Relaxed point defects in SiSeS (P21/c)

Each is one defect in a periodic cell, named by the atoms that it adds and removes. Nearby atoms may have rearranged, and its site needn't be the most stable one. Unless it was free, the lattice is the bulk crystal's, which may come from another functional.

One interstitial Na atom (NaS16Se16Si16, charge -1), loosely relaxed in r2SCAN+rVV10:
49
Lattice="5.0347 -7.6851 5.6134 5.0347 7.6851 5.6134 -3.2261 0 11.9167" pbc="T T T"
Se 1.195 0.937 3.247
Si 4.36 -1.089 4.98
S 3.611 0.834 5.552
Se 3.263 4.757 5.584
Se 3.311 -2.98 5.687
S -0.158 -0.903 6.048
Si 4.974 -6.315 6.56
Si -0.894 0.995 6.735
Si 3.661 4.86 7.812
Si 3.705 -2.997 7.949
Se 6.009 0.976 8.509
S 5.679 4.704 8.522
S 5.71 -3.061 8.648
Se 2.58 -1.113 8.57
S 2.916 2.987 8.552
S 2.976 -4.801 8.789
Se -0.624 0.95 9
Si 4.932 2.839 9.24
Si 5.056 -4.967 9.445
Si 9.132 -0.902 10.493
Si 2.861 -1.042 10.819
Si 2.901 6.667 10.865
S 8.007 0.762 10.951
S 2.199 0.944 11.329
Se 5.216 2.916 11.52
Se 1.697 4.852 11.54
Se 1.592 -2.763 11.567
S 4.855 -0.89 11.568
Se 5.19 -4.788 11.728
S -2.328 -0.579 12.174
Si 4.161 1.038 12.198
Na 0.02 1.011 13.014
Si 2.031 -2.896 13.808
Si 1.983 4.926 13.805
Se 7.66 -0.947 14.206
S 1.367 -4.796 14.455
S 4.037 -2.918 14.461
Se 4.313 0.976 14.474
S 3.998 4.736 14.526
Se 0.76 -1.195 14.638
S 1.232 3.051 14.562
Si 3.263 2.857 15.217
Si 3.368 -4.813 15.284
S 7.184 0.856 17.173
Se 3.543 -4.656 17.462
S 3.157 -0.902 17.529
Se 3.579 2.829 17.463
Si 2.405 0.999 18.182
Se 5.879 -0.947 20.103

One interstitial Na atom (NaS16Se16Si16, atomic moments summing to 0.5 μB), relaxed in r2SCAN+rVV10:
49
Lattice="5.0347 -7.6851 5.6134 5.0347 7.6851 5.6134 -3.2261 0 11.9167" pbc="T T T"
Se 1.071 0.959 3.118
Si 4.369 -1.059 4.96
S 3.635 0.859 5.555
Se 3.257 4.78 5.602
Se 3.283 -2.921 5.663
S -0.176 -0.896 6.015
Si 5.186 -6.495 6.486
Si -0.923 0.987 6.714
Si 3.638 4.859 7.845
Si 3.669 -2.94 7.917
Se 5.994 0.981 8.54
S 5.656 4.72 8.546
Se 2.551 -1.074 8.569
S 2.903 2.984 8.571
S 2.96 -4.806 8.657
S 5.667 -3.004 8.659
Se -0.649 0.94 8.987
Si 4.92 2.849 9.263
Si 4.98 -4.899 9.416
Si 9.224 -0.952 10.488
Si 2.884 -1.027 10.815
Si 2.866 6.665 10.866
S 8.265 0.821 11.06
S 2.224 0.963 11.316
Se 5.245 2.91 11.537
Se 1.647 -2.774 11.557
S 4.866 -0.882 11.596
Se 1.697 4.836 11.567
Se 5.189 -4.807 11.687
S -2.162 -0.685 12.091
Si 4.17 1.048 12.222
Na 0.132 1.062 13.023
Si 2.011 -2.902 13.809
Si 1.992 4.927 13.826
Se 7.6 -0.966 14.214
S 1.294 -4.807 14.422
S 3.996 -2.972 14.548
Se 4.303 0.977 14.499
Se 0.76 -1.18 14.62
S 1.224 3.076 14.612
S 4 4.746 14.557
Si 3.265 2.864 15.245
Si 3.268 -4.876 15.26
S 7.151 0.855 17.175
Se 3.374 -4.754 17.499
S 3.163 -0.895 17.533
Se 3.583 2.839 17.494
Si 2.426 1.004 18.201
Se 5.875 -0.939 20.121

One interstitial Na atom (NaS32Se32Si32, charge +1), relaxed in r2SCAN+rVV10:
97
Lattice="3.2261 7.6851 -11.9167 -3.2261 7.6851 11.9167 10.0694 0 11.2269" pbc="T T T"
Se 4.054 8.648 -8.983
Se 3.355 10.533 -5.958
S 2.96 6.797 -5.945
Si 2.226 8.683 -5.251
Se 5.665 6.685 -3.303
S 2.139 4.69 -2.962
Se 2.545 8.672 -2.99
S 2.142 12.408 -2.949
Si 1.391 2.8 -2.318
Si 1.419 10.511 -2.267
Si 5.995 6.668 -1.047
S 11.716 8.512 -0.721
S 8.012 6.788 -0.355
Se 8.389 10.527 -0.377
Se 4.871 4.828 -0.291
S 5.268 8.549 -0.344
Se 1.536 2.881 -0.014
S 1.344 6.787 0.018
Se 1.741 10.529 -0.004
S 1.243 14.533 0.021
Si 7.287 8.676 0.348
Si 0.401 1.017 0.686
Si 0.62 8.682 0.704
Si 5.232 12.458 1.898
Si 5.217 4.952 1.956
Se 10.697 6.678 2.304
S 7.241 4.754 2.634
Se 7.644 8.648 2.606
S 4.502 10.576 2.569
S 7.226 12.373 2.621
Se 4.088 6.78 2.664
Se 3.983 14.179 2.708
S 4.45 3.129 2.802
S 0.532 4.721 3
Se 0.937 8.664 2.966
S 0.533 12.39 3.003
Si 6.503 10.473 3.321
Si 6.513 2.886 3.361
Si -0.219 2.854 3.709
Si -0.189 10.497 3.691
Si 11.018 6.667 4.57
Si 4.372 6.693 4.936
Si 4.386 14.331 4.96
Se 9.902 4.823 5.282
S 10.287 8.558 5.257
Se 9.912 12.497 5.29
S 3.671 0.881 5.565
Se 6.834 2.854 5.616
Se 3.246 4.837 5.62
S 6.385 6.808 5.636
S 3.647 8.582 5.628
Se 6.785 10.542 5.583
S 6.409 14.482 5.602
Se 3.261 12.495 5.653
S -0.255 6.782 5.985
Se 0.134 10.525 5.957
Si 5.684 1.01 6.291
Si 5.666 8.704 6.316
Si -0.982 8.677 6.656
Si 10.197 4.845 7.546
Si 10.204 12.524 7.556
Si 3.591 4.821 7.875
Si 3.59 12.542 7.913
S 9.458 2.944 8.207
S 9.477 10.636 8.246
Se 9.044 14.359 8.248
Se 9.086 6.686 8.269
Se 5.975 0.96 8.553
S 2.843 2.941 8.563
S 5.599 4.687 8.589
Se 2.497 6.677 8.586
Se 6.013 8.693 8.576
S 2.877 10.656 8.615
S 5.614 12.432 8.59
Se -0.674 8.655 8.932
Si 4.853 2.803 9.276
Si 4.904 10.539 9.285
Si 9.402 6.668 10.534
Si 9.305 14.33 10.507
Si 2.846 6.661 10.83
S 8.679 8.562 11.217
Se 8.269 4.831 11.251
S 2.189 8.652 11.342
Se 8.271 12.46 11.25
Se 1.643 4.881 11.562
S 4.827 6.794 11.61
Se 5.259 10.566 11.553
Si 4.143 8.729 12.236
Na 0.251 8.833 13.182
Si 8.584 4.861 13.512
Si 8.591 12.515 13.521
S 7.847 2.975 14.217
Se 7.479 6.705 14.237
S 7.866 10.624 14.209
Se 4.281 8.67 14.513
Si 7.801 6.66 16.499
S 7.074 8.552 17.182
